Relaxed structures from a DFT study of these cases:
- an O vacancy with added NH near the interface of amorphous Al2O3 on amorphous In3GaZn2O8
- an O vacancy near the interface of amorphous Al2O3 on amorphous In3GaZn2O8

They can include metastable forms and reference structures, such as a clean host or a free molecule. Learned potentials proposed many of the starting structures, and made any amorphous part.

A periodic cell (Al52Ga10HIn30NO157Zn20, charge +3, net moment 1 μB), relaxed in r2SCAN:
271
Lattice="11 0 0 0 11 0 0 0 26.1985" pbc="T T T"
In 8.202 3.535 0.214
O 0.377 10.114 0.207
O 7.542 9.434 0.259
In 2.562 3.745 0.612
O 5.569 7.131 0.62
Zn 6.851 0.145 0.819
Zn 3.551 0.341 0.77
Ga 5.73 5.253 1.043
O 5.973 3.154 1.109
In 3.502 7.458 1.105
In 9.417 9.159 1.099
O 9.316 5.005 1.151
O 1.353 7.76 1.198
O 3.86 5.203 1.415
In 0.168 6.039 1.478
Zn 0.134 2.444 1.593
O 9.231 2.543 1.743
O 3.279 9.68 1.734
O 3.291 2.045 1.907
Zn 1.341 9.742 1.953
O 1.07 3.995 2.315
O 9.443 7.468 2.385
O 5.82 0.107 2.459
O 8.862 10.676 2.489
O 0.843 0.822 2.57
O 6.54 5.591 2.748
In 5.324 2.135 2.776
Zn 8.456 5.735 2.766
O 3.985 7.247 3.173
Zn 4.082 5.16 3.401
Ga 10.317 0.114 3.542
Ga 2.337 1.561 3.464
Zn 8.853 2.796 3.605
O 0.566 6.512 3.644
O 0.198 9.447 3.603
In 4.299 9.476 3.552
O 7.164 1.989 3.907
O 9.447 4.546 4.07
Ga 10.178 7.728 4.107
In 7.254 10.719 4.122
O 4.686 3.512 4.215
O 6.16 8.933 4.215
O 3.523 0.372 4.267
Zn 2.33 7.116 4.257
In 0.639 4.431 4.368
In 6.357 6.879 4.536
O 10.05 1.565 4.596
O 2.638 5.291 4.833
O 1.771 2.576 4.895
O 8.509 7.136 4.981
O 2.939 8.717 5.179
Zn 1.169 9.47 5.327
O 8.88 10.2 5.48
In 6.318 2.875 5.615
O 6.832 4.987 5.673
O 10.821 8.103 5.891
Zn 4.291 0.503 6.019
O 6.341 0.514 5.952
In 3.178 3.861 6.144
In 8.928 5.03 6.094
O 5.143 6.918 6.263
In 9.151 1.065 6.444
O 0.081 4.809 6.39
Zn 1.205 1.541 6.495
O 4.536 2.357 6.626
O 8.15 2.966 6.743
In 8.843 8.429 6.766
O 1.264 10.622 6.816
Zn 0.353 6.571 7.074
In 3.837 8.243 7.064
Zn 5.859 5.471 7.308
O 10.662 1.785 7.578
O 4.289 10.297 7.593
O 2.127 2.837 7.695
O 9.32 6.478 7.665
O 1.738 7.775 7.859
O 7.129 8.789 7.878
O 4.156 4.697 8.044
In 6.39 10.791 7.963
Ga 0.893 9.486 8.176
O 8.305 0.567 8.331
In 3.987 2.543 8.69
In 7.766 2.789 8.834
O 10.133 9.219 8.795
O 5.93 1.705 8.948
O 6.817 4.84 8.929
In 0.393 3.1 8.952
O 4.325 7.976 9.154
Zn 8.644 5.606 9.276
O 9.475 3.85 9.63
In 6.475 8.062 9.698
Zn 2.189 7.53 9.8
O 1.756 9.687 9.813
In 3.88 10.095 9.781
In 9.288 0.012 10.035
O 3.241 1.093 9.998
In 4.681 5.267 9.987
O 6.015 10.084 10.219
Ga 10.093 8.075 10.336
O 10.808 1.383 10.391
O 1.768 3.764 10.375
O 8.421 7.247 10.38
O 0.447 6.909 10.581
Zn 1.473 0.47 10.661
O 4.615 3.309 10.744
O 7.971 1.682 10.843
Zn 5.964 1.769 10.927
O 3.118 6.345 11.034
O 5.924 6.513 11.12
Ga 2.947 2.797 11.534
O 9.811 9.537 11.516
In 9.558 2.675 11.67
In 1.357 5.352 11.83
O 3.708 9.484 11.925
H 6.949 4.467 12.062
Zn 7.697 6.775 12.191
O 2.08 1.333 12.31
In 4.428 7.449 12.314
Zn 5.608 10.236 12.262
O 10.71 4.11 12.409
O 5.407 1.107 12.627
O 7.744 4.714 12.554
O 2.845 4.119 12.824
O 6.231 8.502 12.793
O 10.067 1.37 13.346
Ga 9.94 9.032 13.316
O 8.697 7.654 13.57
In 2.506 9.498 13.649
Ga 0.89 1.438 13.669
O 0.636 8.429 13.715
O 0.88 5.692 13.998
O 3.361 7.549 14.012
Al 10.928 4.252 14.133
N 5.621 3.917 14.222
Ga 6.091 1.459 14.259
Al 7.602 4.21 14.313
O 7.677 2.406 14.445
Zn 3.696 4.306 14.447
O 1.371 10.96 14.605
O 0.912 2.925 14.745
In 7.124 8.652 14.657
O 6.446 10.655 14.806
O 9.361 4.563 14.882
Al 0.752 7.129 14.927
O 9.409 9.961 14.858
In 9.182 1.086 15.277
O 7.227 5.693 15.342
O 3.1 9.406 15.728
O 10.205 7.276 15.844
O 4.031 5.776 15.882
Al 8.939 6.018 15.906
Al 3.629 7.651 15.859
O 5.292 1.595 15.992
O 5.616 7.716 15.955
O 1.905 6.915 16.217
O 2.992 3.547 16.273
Al 9.776 8.972 16.339
Al 1.855 10.529 16.309
Al 5.739 5.894 16.401
Al 6.193 0.119 16.52
Al 1.199 2.67 16.528
O 8.072 8.487 16.641
O 10.374 2.117 16.713
Al 2.336 5.231 16.707
O 7.904 0.421 16.892
O 2.04 1.171 16.89
Al 4.532 2.893 16.973
O 0.62 4.35 17.037
O 0.293 9.738 16.951
O 5.737 4.2 17.183
O 5.493 9.829 17.447
Al 9.781 3.618 17.478
O 8.879 5.178 17.46
Al 6.533 8.268 17.526
O 8.039 2.921 17.874
O 3.843 7.75 17.869
O 6.614 6.416 17.976
Al 7.264 4.504 18.104
O 2.584 10.273 18.209
Al 7.937 1.283 18.432
Al 4.065 9.398 18.372
O 4.177 2.067 18.462
O 2.532 5.319 18.455
Al 2.514 1.151 18.728
Al 0.824 9.64 18.694
O 1.407 2.61 18.811
Al 2.697 6.977 18.967
O 6.442 0.63 19.147
Al 1.109 4.403 19.135
O 1.321 8.022 19.182
O 10.182 3.528 19.254
O 6.826 8.555 19.271
O 10.143 9.119 19.293
O 9.328 0.928 19.447
O 0.023 5.773 19.498
O 0.795 0.241 19.57
Al 10.886 1.883 19.584
Al 7.212 6.83 19.723
O 7.501 4.782 19.871
Al 10.662 7.467 19.948
Al 5.043 1.564 19.958
Al 9.426 5.075 20.057
O 8.918 6.843 20.094
O 4.514 9.378 20.154
Al 6.36 9.998 20.315
Al 9.463 10.368 20.296
O 3.345 0.892 20.402
O 3.429 6.798 20.553
O 5.905 2.859 20.937
O 1.84 4.33 20.908
O 5.919 6.414 20.885
O 7.951 10.23 21.095
O 0.432 1.927 21.309
Al 6.103 4.664 21.305
Al 4.807 7.782 21.307
O 5.555 0.385 21.398
Al 0.936 0.21 21.485
Al 3.764 10.489 21.497
Al 2.95 5.512 21.647
O 2.054 9.842 21.561
O 9.783 4.672 21.748
O 0.161 7.438 21.656
O 10.401 10.416 21.761
O 6.152 8.792 21.969
Al 1.392 3.109 22.104
O 4.362 4.57 22.192
Al 6.437 1.718 22.258
Al 1.702 8.167 22.413
Al 0.16 5.776 22.593
O 3.62 8.303 22.593
O 8.127 2.15 22.716
Al 7.566 9.502 22.656
O 7.159 4.786 22.813
O 1.936 6.33 22.823
Al 8.721 3.886 22.919
O 2.784 2.396 22.976
O 0.705 4.071 23.346
O 3.949 10.905 23.315
Al 10.465 9.979 23.449
O 0.989 0.427 23.462
Al 4.135 3.404 23.508
O 8.998 8.864 23.47
O 7.022 10.963 23.642
O 5.574 2.363 23.69
Al 2.629 0.877 23.893
O 0.75 8.804 23.891
O 10.12 5.969 23.997
O 5.003 6.406 24.05
Al 8.336 1.172 24.233
Al 6.556 5.746 24.201
Al 4.106 7.851 24.212
Al 5.362 10.713 24.357
Al 9.298 7.391 24.47
O 9.791 0.261 24.587
O 9.282 3.534 24.576
O 7.58 7.078 24.826
O 5.354 9.028 24.829
Al 10.99 4.049 24.933
O 3.996 3.37 25.287
Al 0.481 0.679 25.351
O 2.798 8.018 25.364
O 2.306 0.757 25.579
Al 5.618 2.501 25.594
O 6.573 4.637 25.579
O 7.439 1.71 25.669
Al 1.012 8.422 25.654
O 5.148 0.698 25.829
O 0.326 2.415 25.835
Al 6.545 8.158 25.816
O 10.242 7.824 25.889
O 1.034 5.002 26.016

A periodic cell (Al52Ga10HIn30NO157Zn20, charge +3, net moment 1 μB), relaxed in r2SCAN:
271
Lattice="11 0 0 0 11 0 0 0 26.1985" pbc="T T T"
O 0.344 10.077 0.224
O 7.534 9.472 0.267
In 8.286 3.504 0.361
O 5.546 7.135 0.648
In 2.557 3.756 0.657
Zn 6.918 0.229 0.846
Zn 3.587 0.342 0.786
O 9.231 5.181 1.029
Ga 5.738 5.242 1.076
In 3.469 7.439 1.13
In 9.39 9.116 1.117
O 5.962 3.186 1.173
O 1.32 7.734 1.188
O 3.856 5.214 1.449
In 0.091 6.03 1.435
Zn 0.051 2.444 1.623
O 9.186 2.241 1.723
O 3.274 9.67 1.743
O 3.299 2.04 1.924
Zn 1.34 9.708 1.974
O 1.04 3.995 2.282
O 9.42 7.497 2.444
O 5.837 0.107 2.463
O 0.863 0.804 2.561
O 8.842 10.537 2.586
Zn 8.454 5.717 2.725
In 5.331 2.128 2.818
O 6.519 5.617 2.796
O 3.935 7.272 3.201
Zn 4.121 5.192 3.438
Ga 10.333 0.109 3.491
Ga 2.342 1.536 3.464
Zn 8.879 2.728 3.543
O 0.562 6.529 3.646
O 0.237 9.451 3.647
In 4.275 9.463 3.577
O 7.17 1.967 3.956
O 9.447 4.502 4.038
Ga 10.179 7.745 4.142
In 7.257 10.685 4.144
O 3.544 0.376 4.296
O 4.704 3.526 4.252
In 0.647 4.459 4.326
Zn 2.305 7.14 4.315
O 6.126 8.929 4.275
O 10.059 1.484 4.639
In 6.404 6.884 4.581
O 2.649 5.3 4.84
O 1.78 2.583 4.88
O 8.526 7.109 5.048
O 2.926 8.744 5.26
Zn 1.159 9.505 5.396
O 8.812 10.111 5.576
In 6.342 2.866 5.65
O 6.852 4.969 5.732
O 10.834 8.107 5.927
Zn 4.339 0.491 6.047
O 6.384 0.511 6.014
In 3.185 3.859 6.14
In 8.97 5.016 6.069
O 0.121 4.839 6.345
O 5.149 6.913 6.294
In 9.121 0.978 6.45
Zn 1.147 1.615 6.458
O 4.529 2.357 6.637
O 8.206 2.946 6.764
In 8.851 8.388 6.87
O 1.01 10.716 6.867
Zn 0.401 6.579 7.076
In 3.892 8.265 7.141
Zn 5.854 5.474 7.337
O 10.586 2.113 7.428
O 4.29 10.316 7.631
O 2.099 2.8 7.715
O 9.375 6.433 7.681
O 1.781 7.794 7.881
O 7.16 8.736 8.047
In 6.44 10.75 8.017
O 4.154 4.692 8.076
Ga 0.904 9.481 8.22
O 8.388 0.558 8.377
In 4.015 2.544 8.701
O 10.162 9.175 8.836
O 5.965 1.708 8.908
In 7.794 2.77 8.857
O 6.829 4.808 8.917
In 0.406 3.096 9.086
Zn 8.622 5.617 9.256
O 4.359 8.042 9.269
O 9.473 3.873 9.694
Zn 2.305 7.527 9.825
O 1.811 9.695 9.826
In 3.942 10.13 9.881
O 3.249 1.125 10.044
In 4.816 5.206 10.041
In 6.562 8.186 9.986
In 9.282 0.044 10.168
O 6.063 10.245 10.213
O 10.845 1.385 10.309
O 1.868 3.735 10.39
O 8.511 7.196 10.442
Ga 10.168 8.043 10.363
O 0.56 6.913 10.619
Zn 1.456 0.438 10.663
O 4.67 3.254 10.733
Zn 6.002 1.57 10.894
O 7.999 1.671 10.861
O 3.218 6.303 11.075
O 6.017 6.463 11.176
Ga 3.028 2.66 11.52
O 9.867 9.512 11.547
In 9.32 2.958 11.787
In 1.466 5.311 11.816
O 3.738 9.52 12.006
Zn 7.869 6.374 12.153
O 2.049 1.263 12.322
In 4.497 7.467 12.323
O 10.838 4.125 12.451
O 7.957 4.493 12.595
O 6.279 8.564 12.63
O 5.347 1.204 12.653
O 2.899 3.986 12.829
H 5.465 4.077 12.815
Zn 5.537 10.333 12.762
O 9.982 1.47 13.319
Ga 9.932 8.931 13.316
O 8.71 7.523 13.531
Ga 0.813 1.424 13.631
In 2.452 9.476 13.63
O 0.64 8.335 13.703
N 5.399 3.963 13.83
O 3.394 7.526 14.023
Ga 5.853 2.113 14.146
O 1.129 5.612 14.128
Al 0.045 4.257 14.18
Al 7.864 4.261 14.323
Zn 3.598 4.568 14.424
O 7.633 2.523 14.578
In 7.14 8.522 14.554
O 6.366 10.457 14.649
O 1.264 10.92 14.575
O 0.937 2.869 14.754
O 9.39 9.912 14.824
O 9.523 4.622 15.017
Al 0.821 7.095 14.961
In 9.105 1.085 15.217
O 7.275 5.641 15.343
O 3.079 9.418 15.701
O 5.221 1.607 15.863
O 4.017 5.79 15.927
O 10.28 7.272 15.858
Al 3.648 7.67 15.869
O 5.635 7.678 15.912
Al 8.945 6.104 16.003
Al 6.12 0.089 16.252
O 2.976 3.562 16.283
O 1.93 6.951 16.299
Al 9.792 8.957 16.305
Al 1.819 10.534 16.26
Al 5.752 5.853 16.363
Al 1.202 2.649 16.528
O 8.125 8.307 16.605
O 10.356 2.095 16.683
Al 2.335 5.23 16.729
O 7.806 0.399 16.783
O 2.059 1.153 16.865
Al 4.51 2.876 16.93
O 0.286 9.745 16.946
O 5.732 4.17 17.147
O 0.625 4.34 17.068
Al 9.761 3.603 17.428
O 5.512 9.86 17.367
O 8.879 5.187 17.527
Al 6.537 8.269 17.473
O 8.027 2.903 17.849
O 3.883 7.791 17.86
O 6.589 6.398 17.958
Al 7.24 4.478 18.095
O 2.593 10.272 18.223
Al 7.902 1.237 18.343
Al 4.109 9.444 18.349
O 4.201 2.042 18.424
O 2.527 5.325 18.477
Al 2.538 1.146 18.7
Al 0.834 9.646 18.675
O 1.4 2.573 18.78
Al 2.71 7.004 18.913
Al 1.089 4.37 19.092
O 6.457 0.623 19.173
O 10.181 3.511 19.215
O 1.303 8.01 19.159
O 6.82 8.565 19.23
O 10.133 9.107 19.263
O 9.313 0.89 19.367
Al 10.868 1.857 19.549
O 0.028 5.751 19.538
O 0.778 0.216 19.58
Al 7.191 6.831 19.691
Al 10.638 7.452 19.833
Al 5.067 1.592 19.942
O 7.478 4.785 19.863
Al 9.392 5.038 20.004
O 8.916 6.834 20.064
O 4.525 9.415 20.148
Al 6.372 10.023 20.293
Al 9.46 10.363 20.272
O 3.346 0.944 20.389
O 3.427 6.828 20.512
O 5.878 2.896 20.945
O 1.825 4.276 20.872
O 5.913 6.437 20.883
O 7.957 10.221 21.092
O 0.404 1.916 21.292
Al 6.093 4.689 21.324
Al 4.796 7.804 21.307
O 5.556 0.421 21.398
Al 0.933 0.207 21.483
Al 2.92 5.497 21.523
Al 3.81 10.576 21.476
O 0.137 7.469 21.627
O 2.105 9.87 21.563
O 9.751 4.614 21.696
O 10.42 10.356 21.738
O 6.122 8.825 21.981
Al 1.373 3.088 22.098
O 4.298 4.609 22.196
Al 6.425 1.755 22.281
Al 1.745 8.281 22.447
Al 0.01 5.675 22.576
O 1.739 6.372 22.59
O 3.592 8.21 22.633
O 8.11 2.207 22.715
Al 7.534 9.552 22.671
O 7.134 4.824 22.836
O 2.754 2.407 23.009
Al 8.705 3.947 22.974
O 0.677 4.088 23.338
O 3.964 10.909 23.305
O 0.988 0.424 23.438
Al 4.104 3.437 23.533
O 8.967 8.889 23.471
Al 10.431 10.003 23.454
O 7.017 0.024 23.643
O 5.552 2.418 23.69
O 9.873 5.974 23.842
Al 2.629 0.86 23.898
O 0.733 8.815 23.876
O 4.961 6.37 24.117
Al 8.369 1.282 24.256
Al 6.529 5.737 24.265
Al 4.123 7.849 24.263
Al 5.369 10.758 24.39
Al 9.208 7.406 24.478
O 9.794 0.291 24.584
O 9.32 3.435 24.592
O 7.509 7.111 24.86
O 5.334 9.059 24.856
Al 0.038 3.885 24.968
O 3.977 3.4 25.311
Al 0.496 0.621 25.388
O 2.763 7.981 25.354
O 2.317 0.631 25.571
Al 5.653 2.591 25.615
O 6.579 4.574 25.595
O 7.424 1.766 25.675
Al 0.985 8.41 25.661
O 5.152 0.758 25.84
O 10.226 7.805 25.849
O 0.415 2.351 25.856
Al 6.514 8.196 25.872
O 1.008 4.971 25.973

A periodic cell (Al52Ga10HIn30NO157Zn20, charge +4), relaxed in r2SCAN:
271
Lattice="11 0 0 0 11 0 0 0 26.1985" pbc="T T T"
O 0.374 10.122 0.204
In 8.292 3.493 0.296
O 7.529 9.437 0.282
In 2.558 3.746 0.62
O 5.572 7.099 0.619
Zn 6.847 0.173 0.819
Zn 3.554 0.365 0.769
O 9.282 5.14 1.018
Ga 5.74 5.215 1.046
In 3.5 7.448 1.105
In 9.406 9.157 1.112
O 5.976 3.167 1.16
O 1.356 7.772 1.194
O 3.865 5.199 1.439
In 0.121 6.076 1.427
Zn 0.067 2.465 1.576
O 9.194 2.291 1.73
O 3.293 9.694 1.733
O 3.314 2.051 1.94
Zn 1.354 9.743 1.947
O 1.05 3.989 2.289
O 9.441 7.504 2.431
O 5.839 0.1 2.493
O 0.862 0.835 2.554
O 8.868 10.581 2.583
Zn 8.476 5.728 2.679
In 5.342 2.13 2.809
O 6.546 5.601 2.766
O 3.988 7.276 3.174
Zn 4.13 5.18 3.409
Ga 10.355 0.138 3.509
Ga 2.341 1.546 3.469
Zn 8.883 2.762 3.54
In 4.318 9.488 3.55
O 0.588 6.538 3.637
O 0.25 9.471 3.633
O 7.192 1.98 3.949
O 9.45 4.526 4.024
Ga 10.21 7.757 4.127
In 7.284 10.701 4.147
O 3.501 0.354 4.314
O 4.721 3.523 4.263
In 0.662 4.459 4.317
Zn 2.347 7.134 4.266
O 6.16 8.934 4.272
In 6.431 6.89 4.524
O 10.081 1.546 4.627
O 2.67 5.298 4.816
O 1.795 2.583 4.907
O 8.556 7.144 5.037
O 2.985 8.709 5.24
Zn 1.231 9.509 5.333
In 6.357 2.861 5.646
O 8.847 10.192 5.583
O 6.879 4.989 5.684
O 10.876 8.142 5.919
O 6.316 0.5 5.969
Zn 4.285 0.489 6.064
In 3.218 3.847 6.101
In 8.985 5.038 6.058
O 0.126 4.847 6.327
O 5.183 6.9 6.255
In 9.196 1.066 6.466
Zn 1.208 1.622 6.52
O 4.558 2.355 6.671
O 8.188 2.964 6.769
In 8.886 8.426 6.826
O 1.259 10.689 6.819
Zn 0.417 6.59 7.055
In 3.905 8.231 7.122
Zn 5.914 5.487 7.289
O 10.698 1.865 7.614
O 2.15 2.882 7.737
O 9.406 6.467 7.665
O 4.301 10.284 7.672
O 1.811 7.792 7.901
In 6.45 10.755 7.945
O 4.191 4.73 8.03
O 7.208 8.765 8.017
Ga 0.958 9.504 8.162
O 8.357 0.577 8.344
In 4.058 2.611 8.724
O 10.217 9.223 8.807
In 7.784 2.788 8.864
O 6.849 4.864 8.867
O 5.96 1.728 9.008
In 0.436 3.084 9.115
Zn 8.674 5.604 9.227
O 4.475 7.89 9.213
O 9.476 3.855 9.68
O 1.85 9.733 9.803
In 4.668 5.583 9.877
Zn 2.16 7.595 9.874
In 6.613 8.176 9.941
In 3.946 10.137 9.868
In 9.431 0.062 10.041
O 3.34 1.222 10.134
O 6.046 10.217 10.157
Ga 10.135 8.062 10.341
O 10.917 1.423 10.431
O 1.937 3.771 10.404
O 8.498 7.189 10.405
O 0.476 6.884 10.607
Zn 1.527 0.46 10.724
O 8.082 1.585 10.827
O 4.646 3.593 10.762
Zn 6.213 1.101 10.882
O 3.133 6.445 11.106
O 5.999 6.516 11.196
H 5.445 3.513 11.304
O 9.872 9.534 11.496
Ga 3.02 2.69 11.58
In 9.323 2.892 11.806
In 1.457 5.339 11.871
O 3.702 9.567 12.003
Zn 7.869 6.343 12.135
O 2.095 1.274 12.393
O 10.872 4.032 12.396
In 4.507 7.495 12.379
O 7.892 4.441 12.502
O 5.327 1.271 12.583
O 6.219 8.659 12.7
O 2.959 4.04 12.866
Zn 5.365 10.363 12.9
O 9.983 1.438 13.341
Ga 9.896 8.958 13.272
O 8.659 7.567 13.445
Ga 0.807 1.427 13.659
O 0.593 8.354 13.681
In 2.396 9.473 13.652
O 0.971 5.644 14.028
O 3.345 7.55 14.014
Al 10.97 4.228 14.134
Ga 5.91 1.93 14.2
N 5.623 3.849 14.248
Al 7.623 4.226 14.242
O 7.677 2.436 14.548
Zn 3.791 4.373 14.477
In 7.149 8.577 14.582
O 1.23 10.922 14.606
O 6.321 10.574 14.656
O 0.918 2.891 14.755
O 9.349 9.902 14.8
O 9.412 4.56 14.88
Al 0.742 7.093 14.928
In 9.129 1.058 15.261
O 7.257 5.715 15.288
O 3.053 9.419 15.702
O 10.184 7.258 15.813
O 5.193 1.568 15.93
O 4.005 5.803 15.914
Al 8.948 5.979 15.902
Al 3.609 7.665 15.868
O 5.606 7.711 15.905
O 1.877 6.929 16.235
Al 6.106 0.083 16.331
O 2.972 3.558 16.269
Al 5.746 5.884 16.335
Al 9.747 8.952 16.304
Al 1.8 10.529 16.296
Al 1.18 2.654 16.531
O 8.054 8.466 16.613
O 10.353 2.081 16.705
Al 2.324 5.234 16.701
O 7.799 0.393 16.812
O 2.041 1.161 16.874
Al 4.497 2.87 16.95
O 0.248 9.727 16.946
O 5.738 4.17 17.098
O 0.602 4.335 17.058
O 5.465 9.847 17.392
Al 9.742 3.571 17.467
O 8.858 5.142 17.454
Al 6.505 8.279 17.482
O 8.004 2.881 17.866
O 6.586 6.395 17.936
O 3.829 7.777 17.852
Al 7.239 4.473 18.077
O 2.554 10.263 18.208
Al 7.882 1.223 18.378
Al 4.061 9.424 18.363
O 4.169 2.066 18.455
O 2.51 5.322 18.451
Al 2.503 1.14 18.717
Al 0.794 9.629 18.686
O 1.377 2.58 18.794
Al 2.685 6.986 18.937
Al 1.091 4.377 19.101
O 6.425 0.601 19.18
O 10.151 3.508 19.247
O 1.287 8.003 19.171
O 6.789 8.547 19.239
O 10.116 9.103 19.294
O 9.294 0.892 19.396
O 0.01 5.746 19.538
O 0.763 0.217 19.578
Al 10.852 1.855 19.572
Al 7.176 6.819 19.679
O 7.471 4.767 19.848
Al 10.627 7.457 19.913
Al 5.032 1.561 19.953
Al 9.385 5.041 20.049
O 8.894 6.821 20.052
O 4.499 9.385 20.151
Al 6.348 9.995 20.309
Al 9.443 10.36 20.294
O 3.327 0.896 20.392
O 3.417 6.8 20.523
O 5.874 2.863 20.938
O 1.832 4.295 20.877
O 5.901 6.41 20.866
O 7.937 10.205 21.1
O 0.407 1.913 21.302
Al 6.084 4.664 21.303
Al 4.791 7.783 21.29
O 5.528 0.384 21.414
Al 0.919 0.197 21.488
Al 3.766 10.513 21.496
Al 2.934 5.494 21.587
O 0.123 7.431 21.643
O 2.059 9.839 21.568
O 9.737 4.672 21.752
O 10.388 10.391 21.762
O 6.129 8.784 21.97
Al 1.381 3.089 22.094
O 4.334 4.586 22.198
Al 6.408 1.721 22.261
Al 1.702 8.189 22.417
Al 0.109 5.737 22.578
O 3.604 8.248 22.603
O 8.104 2.137 22.706
O 1.873 6.328 22.727
Al 7.544 9.492 22.666
O 7.137 4.782 22.811
Al 8.685 3.861 22.924
O 2.773 2.394 22.98
O 0.694 4.074 23.324
O 3.935 10.886 23.331
O 0.981 0.422 23.464
Al 4.118 3.411 23.521
O 8.981 8.845 23.482
Al 10.44 9.976 23.459
O 5.557 2.373 23.689
O 7.011 10.957 23.654
Al 2.621 0.875 23.9
O 0.737 8.796 23.882
O 10.134 5.963 24.017
O 4.998 6.38 24.096
Al 8.319 1.18 24.239
Al 6.554 5.707 24.234
Al 4.121 7.847 24.225
Al 5.356 10.723 24.38
Al 9.286 7.374 24.498
O 9.777 0.265 24.588
O 9.274 3.521 24.567
O 7.572 7.051 24.847
O 5.358 9.026 24.841
Al 10.97 4.085 24.918
O 3.996 3.389 25.301
Al 0.464 0.694 25.354
O 2.794 8.011 25.357
O 2.293 0.78 25.589
Al 5.659 2.565 25.601
O 6.574 4.549 25.573
O 7.427 1.732 25.667
Al 1.011 8.437 25.654
O 5.151 0.725 25.843
O 0.323 2.439 25.823
Al 6.548 8.15 25.832
O 10.245 7.833 25.897
O 1.05 5.013 25.999
